Relaxed structures from a DFT study of Mo at the Σ9 (221)[1-10] symmetric tilt grain boundary in fcc Cu

They can include metastable forms and reference structures, such as a clean host or a free molecule. Learned potentials proposed many of the starting structures, and made any amorphous part.

A periodic cell (Cu159Mo), relaxed in r2SCAN with the first 24 atoms held:
160
Lattice="5.0567 7.5851 0 -5.0567 7.5851 0 0 0 24.3459" pbc="T T T"
Cu 0 0.867 0.545
Cu -2.528 8.452 0.545
Cu 0 8.452 0.545
Cu 2.528 8.452 0.545
Cu -1.264 2.915 1.049
Cu 1.264 2.915 1.049
Cu -1.264 10.5 1.049
Cu 1.264 10.5 1.049
Cu -2.529 5.087 1.557
Cu 0 5.087 1.557
Cu 2.529 5.087 1.557
Cu 0 12.672 1.557
Cu -3.793 8.88 22.789
Cu -1.264 8.88 22.789
Cu 1.264 8.88 22.789
Cu 3.793 8.88 22.789
Cu -2.529 6.708 23.297
Cu 0 6.707 23.297
Cu 2.529 6.708 23.297
Cu 0 14.293 23.297
Cu -1.264 4.66 23.801
Cu 1.264 4.66 23.801
Cu -1.264 12.245 23.801
Cu 1.264 12.245 23.801
Cu -3.79 7.139 2.208
Cu -1.261 7.135 2.205
Cu 1.267 7.139 2.209
Cu 3.796 7.141 2.211
Cu -2.526 9.255 2.849
Cu 0.008 9.254 2.85
Cu 0.006 1.67 2.857
Cu 2.535 9.255 2.857
Cu -1.258 3.802 3.38
Cu 1.27 3.803 3.381
Cu -1.258 11.388 3.375
Cu 1.271 11.387 3.381
Cu -2.522 5.892 3.978
Cu 0.007 5.892 3.979
Cu 2.536 5.897 3.976
Cu 0.007 13.481 3.975
Cu -3.784 7.982 4.609
Cu -1.255 7.983 4.587
Cu 1.274 7.983 4.61
Cu 3.803 7.987 4.614
Cu 0.009 2.525 5.189
Cu -2.517 10.104 5.174
Cu 0.011 10.103 5.175
Cu 2.541 10.11 5.189
Cu -1.252 12.22 5.748
Cu -1.253 4.631 5.766
Cu 1.276 4.633 5.756
Cu 1.276 12.218 5.756
Cu -2.506 6.725 6.372
Cu 0.007 6.726 6.372
Cu 2.543 6.724 6.382
Cu 0.015 14.309 6.381
Cu -1.25 8.812 6.949
Cu -3.781 8.821 6.973
Cu 1.283 8.82 6.977
Cu 3.808 8.824 6.984
Cu 0.016 3.368 7.548
Cu -2.515 10.945 7.509
Cu 0.017 10.945 7.509
Cu 2.544 10.951 7.547
Cu 1.263 5.478 8.137
Cu -1.246 13.057 8.139
Cu 1.302 13.061 8.136
Cu -1.246 5.466 8.17
Cu -2.514 7.543 8.778
Cu 0.024 7.545 8.78
Cu 2.551 7.54 8.791
Cu 0.018 15.124 8.789
Cu -1.243 2.094 9.313
Cu 1.285 2.095 9.305
Cu -1.243 9.658 9.262
Cu 1.287 9.68 9.309
Cu 2.514 4.232 9.841
Cu 0.059 11.814 9.841
Cu -2.491 4.226 9.94
Cu 0.011 4.226 9.941
Cu 3.817 6.201 10.643
Cu -3.77 6.257 10.613
Cu -1.24 6.285 10.616
Cu 1.29 6.26 10.616
Cu 0.02 0.833 11.118
Cu 2.565 8.419 11.121
Cu -2.499 8.456 11.139
Cu 0.027 8.459 11.145
Cu -1.237 2.894 11.623
Cu 1.249 2.91 11.613
Cu 1.333 10.501 11.617
Mo -1.24 10.662 11.626
Cu -2.513 6.7 12.718
Cu 0.019 6.698 12.718
Cu 2.55 6.69 12.732
Cu 0.015 14.276 12.732
Cu -1.247 4.653 13.212
Cu 1.301 4.652 13.225
Cu 1.264 12.24 13.23
Cu -1.244 12.295 13.419
Cu 0.014 2.492 13.741
Cu 2.557 10.079 13.742
Cu -2.527 10.069 13.766
Cu 0.044 10.071 13.769
Cu -3.776 8.014 14.402
Cu -1.245 8.026 14.388
Cu 1.284 8.013 14.402
Cu 3.81 8.018 14.399
Cu -2.507 5.902 15.034
Cu 0.012 5.902 15.033
Cu 2.524 5.93 15.09
Cu 0.037 13.518 15.092
Cu -1.248 3.77 15.561
Cu 1.278 3.774 15.578
Cu -1.248 11.345 15.638
Cu 1.283 11.36 15.58
Cu 0.019 1.679 16.169
Cu -2.516 9.254 16.185
Cu 0.017 9.253 16.186
Cu 2.539 9.265 16.168
Cu -3.767 7.177 16.82
Cu -1.251 7.169 16.799
Cu 1.265 7.176 16.818
Cu 3.805 7.182 16.82
Cu -2.514 5.043 17.372
Cu 0.01 5.043 17.371
Cu 2.539 5.048 17.395
Cu 0.015 12.634 17.395
Cu -1.252 2.934 17.952
Cu 1.278 2.936 17.961
Cu -1.253 10.513 17.978
Cu 1.274 10.521 17.961
Cu 0.012 0.851 18.584
Cu -2.514 8.432 18.592
Cu 0.006 8.431 18.593
Cu 2.536 8.436 18.583
Cu -3.78 6.325 19.168
Cu -1.255 6.323 19.16
Cu 1.271 6.326 19.167
Cu 3.802 6.329 19.175
Cu -2.52 4.197 19.73
Cu 0.008 4.198 19.73
Cu 2.537 4.198 19.743
Cu 0.008 11.784 19.743
Cu -1.259 2.107 20.363
Cu 1.271 2.107 20.364
Cu -1.259 9.694 20.376
Cu 1.269 9.692 20.365
Cu 0.006 0.017 20.968
Cu -2.523 7.599 20.969
Cu 0.004 7.599 20.969
Cu 2.533 7.602 20.968
Cu -1.261 5.464 21.488
Cu 1.268 5.465 21.492
Cu 1.269 13.05 21.492
Cu -1.26 13.052 21.498
Cu 0.002 3.349 22.132
Cu -2.528 10.933 22.14
Cu 0.004 10.933 22.139
Cu 2.53 10.933 22.133

A slab (Cu159Mo), relaxed in r2SCAN with the first 24 atoms held:
160
Lattice="5.0567 7.5851 0 -5.0567 7.5851 0 0 0 36.21" pbc="T T F"
Cu -3.795 8.882 16.549
Cu -1.267 8.882 16.549
Cu 1.262 8.882 16.549
Cu 3.79 8.882 16.549
Cu -2.531 6.708 17.066
Cu -0.002 6.707 17.066
Cu 2.526 6.708 17.066
Cu -0.002 14.293 17.066
Cu -1.267 4.665 17.564
Cu 1.262 4.665 17.564
Cu -1.267 12.25 17.564
Cu 1.262 12.25 17.564
Cu -0.002 0.872 18.65
Cu -2.531 8.457 18.65
Cu -0.002 8.457 18.65
Cu 2.526 8.457 18.65
Cu -1.267 2.915 19.148
Cu 1.262 2.915 19.148
Cu -1.267 10.5 19.148
Cu 1.262 10.5 19.148
Cu -2.531 5.089 19.665
Cu -0.002 5.089 19.665
Cu 2.526 5.089 19.665
Cu -0.002 12.674 19.665
Cu -2.525 6.701 6.481
Cu 0.003 6.701 6.481
Cu 2.532 6.701 6.482
Cu 0.003 14.286 6.481
Cu -1.261 4.629 6.991
Cu 1.268 4.63 6.991
Cu -1.261 12.214 6.991
Cu 1.267 12.214 6.991
Cu 0.003 2.544 7.545
Cu -2.525 10.129 7.545
Cu 0.003 10.129 7.545
Cu 2.532 10.129 7.545
Cu -3.789 8.055 8.107
Cu -1.261 8.055 8.107
Cu 1.268 8.056 8.108
Cu 3.796 8.056 8.108
Cu -2.525 5.918 8.774
Cu 0.004 5.918 8.775
Cu 2.532 5.918 8.775
Cu 0.003 13.503 8.775
Cu -1.261 3.784 9.338
Cu 1.267 3.784 9.338
Cu -1.261 11.369 9.338
Cu 1.267 11.369 9.338
Cu 0.003 1.676 9.928
Cu -2.525 9.261 9.927
Cu 0.003 9.261 9.928
Cu 2.532 9.261 9.927
Cu -3.79 7.175 10.537
Cu -1.262 7.175 10.537
Cu 1.267 7.175 10.537
Cu 3.795 7.174 10.537
Cu -2.527 5.055 11.121
Cu 0.002 5.055 11.122
Cu 2.53 5.054 11.121
Cu 0.001 12.64 11.122
Cu -1.263 2.941 11.711
Cu 1.265 2.941 11.711
Cu -1.263 10.526 11.711
Cu 1.265 10.526 11.711
Cu 0 0.847 12.33
Cu -2.528 8.434 12.33
Cu 0.001 8.432 12.33
Cu 2.529 8.433 12.329
Cu -3.791 6.33 12.911
Cu -1.263 6.33 12.911
Cu 1.266 6.329 12.911
Cu 3.793 6.329 12.911
Cu -2.528 4.203 13.486
Cu 0.001 4.203 13.487
Cu 2.529 4.203 13.487
Cu 0 11.788 13.487
Cu -1.264 2.109 14.117
Cu 1.264 2.108 14.117
Cu -1.263 9.693 14.117
Cu 1.264 9.694 14.117
Cu -0.001 0.017 14.721
Cu -2.529 7.602 14.721
Cu 0 7.602 14.721
Cu 2.528 7.603 14.72
Cu -1.265 5.471 15.246
Cu 1.264 5.471 15.247
Cu -1.266 13.056 15.247
Cu 1.263 13.056 15.247
Cu -0.001 3.353 15.889
Cu -2.529 10.938 15.888
Cu -0.001 10.938 15.889
Cu 2.527 10.937 15.889
Cu -3.794 7.144 20.327
Cu -1.265 7.145 20.327
Cu 1.263 7.145 20.327
Cu 3.792 7.145 20.327
Cu -0.002 1.677 20.968
Cu -2.53 9.261 20.967
Cu -0.001 9.263 20.968
Cu 2.527 9.264 20.968
Cu -1.266 3.812 21.495
Cu 1.265 3.813 21.487
Cu -1.266 11.398 21.487
Cu 1.264 11.398 21.494
Cu -2.529 5.902 22.102
Cu -0.001 5.904 22.103
Cu 2.527 5.901 22.093
Cu -0.001 13.489 22.103
Cu -3.794 7.995 22.732
Cu -1.264 7.995 22.733
Cu 1.264 7.998 22.732
Cu 3.791 7.999 22.732
Cu 0.005 2.542 23.296
Cu -2.527 10.123 23.299
Cu -0.003 10.128 23.296
Cu 2.53 10.13 23.309
Cu -1.264 4.644 23.893
Cu 1.261 4.638 23.878
Cu -1.26 12.223 23.878
Cu 1.265 12.229 23.892
Cu -2.528 6.735 24.513
Cu 0 6.739 24.516
Cu 2.53 6.721 24.501
Cu 0.002 14.324 24.516
Cu -3.787 8.856 25.092
Cu -1.266 8.856 25.092
Cu 1.263 8.852 25.095
Cu 3.798 8.852 25.095
Cu -0.007 3.377 25.674
Cu -2.528 10.973 25.671
Cu 0.008 10.961 25.674
Cu 2.53 10.973 25.695
Cu 1.241 5.446 26.291
Cu -1.271 5.472 26.301
Cu -1.239 13.031 26.292
Cu 1.273 13.057 26.301
Cu -5.023 7.584 26.9
Cu -2.527 7.594 26.88
Cu -0.031 7.585 26.899
Mo 2.53 7.556 26.995
Cu 1.271 2.153 27.444
Cu -1.267 9.739 27.443
Cu -1.252 2.179 27.477
Cu 1.255 9.764 27.477
Cu -2.527 4.288 28.142
Cu 0 4.293 28.121
Cu 2.529 4.288 28.113
Cu 0.003 11.878 28.121
Cu -3.777 6.358 28.697
Cu -1.279 6.359 28.697
Cu 1.246 6.324 28.808
Cu 3.811 6.323 28.809
Cu -0.001 0.871 29.237
Cu -2.527 8.457 29.227
Cu 0.002 8.457 29.237
Cu 2.529 8.474 29.362
Cu 1.266 2.937 29.747
Cu -1.265 10.523 29.746
Cu -1.255 2.973 29.781
Cu 1.257 10.558 29.782

A slab (Cu159Mo), relaxed in r2SCAN with the first 24 atoms held:
160
Lattice="5.0567 7.5851 0 -5.0567 7.5851 0 0 0 36.21" pbc="T T F"
Cu -3.795 8.882 16.549
Cu -1.267 8.882 16.549
Cu 1.262 8.882 16.549
Cu 3.79 8.882 16.549
Cu -2.531 6.708 17.066
Cu -0.002 6.707 17.066
Cu 2.526 6.708 17.066
Cu -0.002 14.293 17.066
Cu -1.267 4.665 17.564
Cu 1.262 4.665 17.564
Cu -1.267 12.25 17.564
Cu 1.262 12.25 17.564
Cu -0.002 0.872 18.65
Cu -2.531 8.457 18.65
Cu -0.002 8.457 18.65
Cu 2.526 8.457 18.65
Cu -1.267 2.915 19.148
Cu 1.262 2.915 19.148
Cu -1.267 10.5 19.148
Cu 1.262 10.5 19.148
Cu -2.531 5.089 19.665
Cu -0.002 5.089 19.665
Cu 2.526 5.089 19.665
Cu -0.002 12.674 19.665
Cu -2.526 6.702 6.481
Cu 0.003 6.702 6.48
Cu 2.531 6.702 6.481
Cu 0.002 14.287 6.481
Cu -1.262 4.631 6.992
Cu 1.267 4.63 6.991
Cu -1.262 12.216 6.992
Cu 1.266 12.216 6.992
Cu 0.003 2.545 7.545
Cu -2.526 10.13 7.545
Cu 0.003 10.13 7.545
Cu 2.531 10.13 7.545
Cu -3.79 8.056 8.107
Cu -1.261 8.056 8.107
Cu 1.267 8.056 8.107
Cu 3.795 8.056 8.108
Cu -2.526 5.919 8.775
Cu 0.003 5.919 8.775
Cu 2.531 5.919 8.775
Cu 0.003 13.504 8.775
Cu -1.262 3.785 9.338
Cu 1.267 3.785 9.338
Cu -1.262 11.37 9.339
Cu 1.266 11.37 9.339
Cu 0.003 1.677 9.928
Cu -2.526 9.261 9.927
Cu 0.002 9.261 9.927
Cu 2.531 9.262 9.928
Cu -3.791 7.176 10.537
Cu -1.262 7.175 10.537
Cu 1.266 7.176 10.537
Cu 3.794 7.175 10.537
Cu -2.528 5.055 11.121
Cu 0.001 5.055 11.121
Cu 2.53 5.056 11.122
Cu 0 12.641 11.122
Cu -1.264 2.941 11.711
Cu 1.265 2.941 11.711
Cu -1.264 10.526 11.711
Cu 1.264 10.527 11.711
Cu 0 0.849 12.33
Cu -2.528 8.434 12.33
Cu 0 8.434 12.331
Cu 2.529 8.434 12.33
Cu -3.792 6.33 12.911
Cu -1.263 6.33 12.911
Cu 1.265 6.33 12.91
Cu 3.793 6.331 12.913
Cu -2.528 4.203 13.487
Cu 0 4.204 13.487
Cu 2.528 4.204 13.486
Cu 0 11.789 13.487
Cu -1.264 2.109 14.117
Cu 1.264 2.11 14.117
Cu -1.264 9.694 14.117
Cu 1.265 9.695 14.117
Cu 0 0.018 14.721
Cu -2.529 7.603 14.721
Cu 0 7.603 14.722
Cu 2.527 7.603 14.722
Cu -1.265 5.472 15.247
Cu 1.264 5.471 15.247
Cu -1.265 13.057 15.247
Cu 1.263 13.057 15.247
Cu -0.002 3.353 15.89
Cu -2.53 10.938 15.889
Cu -0.001 10.938 15.889
Cu 2.528 10.938 15.89
Cu -3.794 7.143 20.324
Cu -1.265 7.145 20.311
Cu 1.263 7.143 20.324
Cu 3.791 7.144 20.328
Cu -0.002 1.676 20.968
Cu -2.53 9.26 20.967
Cu -0.001 9.26 20.967
Cu 2.528 9.261 20.968
Cu -1.266 3.805 21.492
Cu 1.262 3.807 21.49
Cu -1.265 11.394 21.488
Cu 1.264 11.392 21.491
Cu -2.526 5.901 22.09
Cu -0.004 5.901 22.09
Cu 2.528 5.899 22.097
Cu -0.001 13.484 22.098
Cu -3.793 7.994 22.729
Cu -1.265 7.99 22.722
Cu 1.263 7.994 22.729
Cu 3.792 7.992 22.733
Cu 0.001 2.531 23.305
Cu -2.528 10.121 23.298
Cu 0 10.122 23.298
Cu 2.527 10.117 23.305
Cu -1.264 4.636 23.878
Cu 1.26 4.64 23.876
Cu -1.264 12.226 23.885
Cu 1.269 12.225 23.876
Cu -2.531 6.726 24.498
Cu 0.004 6.726 24.498
Cu 2.528 6.728 24.506
Cu 0.001 14.314 24.506
Cu -3.791 8.843 25.095
Cu -1.263 8.835 25.087
Cu 1.265 8.843 25.095
Cu 3.793 8.842 25.1
Cu -0.004 3.384 25.672
Cu -2.53 10.963 25.673
Cu 0.004 10.963 25.674
Cu 2.535 10.97 25.672
Cu -1.263 5.471 26.276
Cu 1.27 5.458 26.283
Cu -1.263 13.048 26.296
Cu 1.26 13.043 26.282
Cu -2.543 7.555 26.885
Cu 0.016 7.557 26.885
Cu 2.535 7.567 26.883
Cu -0.006 15.152 26.883
Cu -1.264 2.13 27.436
Cu 1.228 2.118 27.434
Cu 1.302 9.705 27.435
Mo -1.264 9.713 27.59
Cu -2.52 4.278 28.107
Cu -0.007 4.279 28.107
Cu 2.516 4.306 28.14
Cu 0.014 11.891 28.14
Cu -1.264 6.338 28.681
Cu -3.792 6.354 28.68
Cu 1.264 6.355 28.68
Cu 3.793 6.35 28.699
Cu -0.017 0.834 29.238
Cu 2.545 8.42 29.237
Cu -2.548 8.394 29.34
Cu 0.018 8.394 29.342
Cu -1.264 2.92 29.731
Cu 1.252 2.903 29.715
Cu 1.276 10.488 29.716
Cu -1.264 10.549 29.887

A slab (Cu159Mo, net moment 0.8 μB), relaxed in r2SCAN with the first 24 atoms held:
160
Lattice="5.0567 7.5851 0 -5.0567 7.5851 0 0 0 36.21" pbc="T T F"
Cu -3.795 8.882 16.549
Cu -1.267 8.882 16.549
Cu 1.262 8.882 16.549
Cu 3.79 8.882 16.549
Cu -2.531 6.708 17.066
Cu -0.002 6.707 17.066
Cu 2.526 6.708 17.066
Cu -0.002 14.293 17.066
Cu -1.267 4.665 17.564
Cu 1.262 4.665 17.564
Cu -1.267 12.25 17.564
Cu 1.262 12.25 17.564
Cu -0.002 0.872 18.65
Cu -2.531 8.457 18.65
Cu -0.002 8.457 18.65
Cu 2.526 8.457 18.65
Cu -1.267 2.915 19.148
Cu 1.262 2.915 19.148
Cu -1.267 10.5 19.148
Cu 1.262 10.5 19.148
Cu -2.531 5.089 19.665
Cu -0.002 5.089 19.665
Cu 2.526 5.089 19.665
Cu -0.002 12.674 19.665
Cu -2.527 6.703 6.481
Cu 0.002 6.702 6.481
Cu 2.53 6.702 6.481
Cu 0.002 14.287 6.481
Cu -1.262 4.631 6.992
Cu 1.266 4.631 6.991
Cu -1.262 12.216 6.991
Cu 1.266 12.216 6.992
Cu 0.002 2.545 7.545
Cu -2.526 10.13 7.544
Cu 0.002 10.13 7.545
Cu 2.531 10.13 7.545
Cu -3.791 8.056 8.107
Cu -1.262 8.056 8.108
Cu 1.266 8.057 8.107
Cu 3.795 8.056 8.107
Cu -2.526 5.92 8.775
Cu 0.002 5.919 8.774
Cu 2.531 5.919 8.774
Cu 0.003 13.504 8.774
Cu -1.262 3.785 9.339
Cu 1.266 3.785 9.338
Cu -1.262 11.37 9.338
Cu 1.266 11.37 9.339
Cu 0.002 1.676 9.928
Cu -2.526 9.262 9.927
Cu 0.002 9.262 9.928
Cu 2.53 9.262 9.927
Cu -3.791 7.176 10.537
Cu -1.263 7.176 10.537
Cu 1.265 7.175 10.536
Cu 3.794 7.175 10.536
Cu -2.528 5.056 11.122
Cu 0 5.056 11.121
Cu 2.529 5.055 11.12
Cu 0.001 12.641 11.121
Cu -1.264 2.941 11.711
Cu 1.264 2.942 11.711
Cu -1.264 10.527 11.711
Cu 1.265 10.526 11.711
Cu 0 0.849 12.331
Cu -2.528 8.434 12.329
Cu 0 8.434 12.331
Cu 2.528 8.433 12.328
Cu -3.792 6.331 12.912
Cu -1.264 6.331 12.912
Cu 1.265 6.33 12.911
Cu 3.793 6.33 12.911
Cu -2.528 4.203 13.487
Cu 0 4.204 13.486
Cu 2.528 4.204 13.486
Cu 0 11.789 13.486
Cu -1.265 2.109 14.117
Cu 1.264 2.11 14.117
Cu -1.265 9.695 14.117
Cu 1.265 9.694 14.117
Cu -0.001 0.018 14.722
Cu -2.529 7.604 14.721
Cu 0 7.603 14.722
Cu 2.528 7.603 14.72
Cu -1.265 5.471 15.246
Cu 1.263 5.471 15.246
Cu -1.265 13.056 15.247
Cu 1.263 13.056 15.246
Cu -0.001 3.353 15.888
Cu -2.529 10.939 15.89
Cu -0.001 10.938 15.888
Cu 2.527 10.938 15.891
Cu -3.794 7.145 20.325
Cu -1.266 7.145 20.325
Cu 1.263 7.145 20.323
Cu 3.791 7.145 20.323
Cu -0.002 1.677 20.969
Cu -2.53 9.265 20.956
Cu -0.001 9.262 20.969
Cu 2.527 9.264 20.969
Cu -1.266 3.81 21.495
Cu 1.261 3.808 21.493
Cu -1.264 11.394 21.493
Cu 1.262 11.395 21.496
Cu -2.53 5.9 22.099
Cu -0.002 5.902 22.097
Cu 2.527 5.9 22.091
Cu -0.001 13.487 22.098
Cu -3.788 8 22.723
Cu -1.27 8 22.723
Cu 1.265 7.999 22.729
Cu 3.791 7.999 22.73
Cu -0.001 2.537 23.31
Cu -2.529 10.123 23.297
Cu 0.002 10.123 23.31
Cu 2.529 10.124 23.308
Cu -1.264 4.64 23.891
Cu 1.261 4.64 23.88
Cu -1.263 12.226 23.881
Cu 1.262 12.225 23.892
Cu -2.528 6.734 24.509
Cu -0.008 6.742 24.492
Cu 2.528 6.738 24.497
Cu 0.008 14.327 24.493
Cu -3.793 8.846 25.089
Cu -1.264 8.847 25.089
Cu 1.265 8.847 25.103
Cu 3.792 8.847 25.102
Cu -0.003 3.385 25.696
Cu -2.528 10.959 25.673
Cu 0.002 10.971 25.697
Cu 2.528 10.965 25.686
Cu -1.267 5.473 26.293
Cu 1.25 5.481 26.267
Cu -1.247 13.065 26.267
Cu 1.27 13.059 26.293
Cu -2.529 7.581 26.886
Cu 0.002 7.57 26.877
Cu 2.528 7.566 26.894
Cu -0.004 15.155 26.878
Cu 1.239 2.101 27.45
Cu -1.273 2.119 27.454
Cu -1.242 9.688 27.451
Cu 1.27 9.704 27.454
Cu -2.53 4.266 28.104
Cu -0.027 4.277 28.149
Cu 0.024 11.864 28.149
Mo 2.527 4.259 28.156
Cu -3.786 6.353 28.692
Cu -1.275 6.353 28.691
Cu 1.24 6.369 28.723
Cu 3.811 6.369 28.725
Cu -0.002 0.857 29.233
Cu -2.531 8.445 29.236
Cu -0.002 8.442 29.233
Cu 2.526 8.424 29.265
Cu -1.281 2.91 29.751
Cu 1.242 2.909 29.844
Cu -1.246 10.493 29.844
Cu 1.276 10.495 29.751

A slab (Cu159Mo, net moment 3 μB), relaxed in r2SCAN with the first 24 atoms held:
160
Lattice="5.0567 7.5851 0 -5.0567 7.5851 0 0 0 36.21" pbc="T T F"
Cu -3.795 8.882 16.549
Cu -1.267 8.882 16.549
Cu 1.262 8.882 16.549
Cu 3.79 8.882 16.549
Cu -2.531 6.708 17.066
Cu -0.002 6.707 17.066
Cu 2.526 6.708 17.066
Cu -0.002 14.293 17.066
Cu -1.267 4.665 17.564
Cu 1.262 4.665 17.564
Cu -1.267 12.25 17.564
Cu 1.262 12.25 17.564
Cu -0.002 0.872 18.65
Cu -2.531 8.457 18.65
Cu -0.002 8.457 18.65
Cu 2.526 8.457 18.65
Cu -1.267 2.915 19.148
Cu 1.262 2.915 19.148
Cu -1.267 10.5 19.148
Cu 1.262 10.5 19.148
Cu -2.531 5.089 19.665
Cu -0.002 5.089 19.665
Cu 2.526 5.089 19.665
Cu -0.002 12.674 19.665
Cu -2.526 6.701 6.481
Cu 0.003 6.701 6.481
Cu 2.531 6.7 6.481
Cu 0.003 14.286 6.481
Cu -1.262 4.629 6.991
Cu 1.267 4.629 6.991
Cu -1.262 12.214 6.991
Cu 1.267 12.214 6.992
Cu 0.003 2.544 7.544
Cu -2.526 10.129 7.544
Cu 0.003 10.129 7.545
Cu 2.531 10.129 7.545
Cu -3.79 8.055 8.107
Cu -1.261 8.055 8.107
Cu 1.267 8.055 8.107
Cu 3.795 8.055 8.107
Cu -2.525 5.918 8.775
Cu 0.003 5.918 8.774
Cu 2.531 5.918 8.774
Cu 0.003 13.503 8.775
Cu -1.261 3.784 9.338
Cu 1.267 3.784 9.338
Cu -1.262 11.369 9.338
Cu 1.267 11.369 9.338
Cu 0.003 1.676 9.927
Cu -2.526 9.261 9.927
Cu 0.003 9.261 9.927
Cu 2.531 9.261 9.928
Cu -3.791 7.174 10.537
Cu -1.262 7.174 10.537
Cu 1.266 7.175 10.537
Cu 3.794 7.174 10.537
Cu -2.527 5.055 11.121
Cu 0.001 5.055 11.121
Cu 2.529 5.055 11.121
Cu 0.001 12.64 11.121
Cu -1.263 2.94 11.711
Cu 1.265 2.94 11.71
Cu -1.263 10.525 11.711
Cu 1.265 10.525 11.711
Cu 0 0.848 12.33
Cu -2.528 8.433 12.33
Cu 0.001 8.433 12.33
Cu 2.529 8.433 12.33
Cu -3.792 6.33 12.911
Cu -1.263 6.33 12.911
Cu 1.265 6.33 12.911
Cu 3.793 6.33 12.911
Cu -2.528 4.203 13.486
Cu 0 4.203 13.486
Cu 2.529 4.203 13.485
Cu 0 11.788 13.487
Cu -1.264 2.109 14.117
Cu 1.264 2.109 14.117
Cu -1.264 9.694 14.117
Cu 1.264 9.694 14.117
Cu -0.001 0.018 14.721
Cu -2.529 7.603 14.721
Cu -0.001 7.603 14.721
Cu 2.528 7.602 14.721
Cu -1.265 5.471 15.247
Cu 1.264 5.471 15.246
Cu -1.265 13.056 15.246
Cu 1.263 13.056 15.247
Cu -0.001 3.353 15.89
Cu -2.529 10.938 15.889
Cu -0.001 10.938 15.89
Cu 2.527 10.938 15.889
Cu -3.795 7.145 20.323
Cu -1.264 7.145 20.324
Cu 1.263 7.145 20.325
Cu 3.791 7.145 20.324
Cu 0 1.679 20.968
Cu -2.53 9.261 20.967
Cu -0.002 9.263 20.968
Cu 2.527 9.262 20.967
Cu -1.265 3.809 21.492
Cu 1.264 3.81 21.493
Cu -1.266 11.395 21.492
Cu 1.263 11.394 21.493
Cu -2.53 5.903 22.091
Cu -0.001 5.902 22.097
Cu 2.527 5.902 22.097
Cu -0.002 13.486 22.097
Cu -3.794 7.995 22.728
Cu -1.263 7.995 22.728
Cu 1.264 7.996 22.729
Cu 3.792 7.995 22.728
Cu 0.001 2.537 23.304
Cu -2.528 10.122 23.302
Cu 0 10.123 23.305
Cu 2.529 10.12 23.305
Cu -1.266 4.644 23.878
Cu 1.265 4.642 23.885
Cu -1.265 12.227 23.885
Cu 1.266 12.229 23.878
Cu -2.528 6.739 24.501
Cu 0.001 6.735 24.509
Cu 2.529 6.734 24.505
Cu 0.001 14.32 24.508
Cu -3.793 8.847 25.093
Cu -1.264 8.847 25.093
Cu 1.263 8.842 25.097
Cu 3.794 8.842 25.097
Cu 0 3.382 25.671
Cu -2.528 10.969 25.677
Cu 0.002 10.968 25.671
Cu 2.529 10.969 25.669
Cu -1.265 5.474 26.277
Cu 1.265 5.472 26.288
Cu -1.263 13.057 26.288
Cu 1.268 13.058 26.277
Cu -5.051 7.579 26.893
Cu -2.526 7.571 26.892
Cu -0.003 7.579 26.893
Cu 2.53 7.573 26.887
Cu -1.265 2.126 27.434
Cu 1.27 9.711 27.434
Cu 1.271 2.122 27.451
Cu -1.267 9.708 27.451
Cu 0.004 4.244 28.072
Cu -2.527 4.263 28.091
Cu 2.53 4.265 28.108
Cu -0.001 11.829 28.071
Cu -3.819 6.286 28.695
Cu -1.232 6.286 28.696
Cu 1.268 6.326 28.687
Cu 3.793 6.326 28.687
Cu 2.53 8.426 29.226
Cu -0.044 0.846 29.253
Cu 0.047 8.431 29.252
Mo -2.527 8.412 29.411
Cu -1.273 2.932 29.728
Cu 1.276 10.517 29.728
Cu 1.234 3.006 29.786
Cu -1.232 10.592 29.786
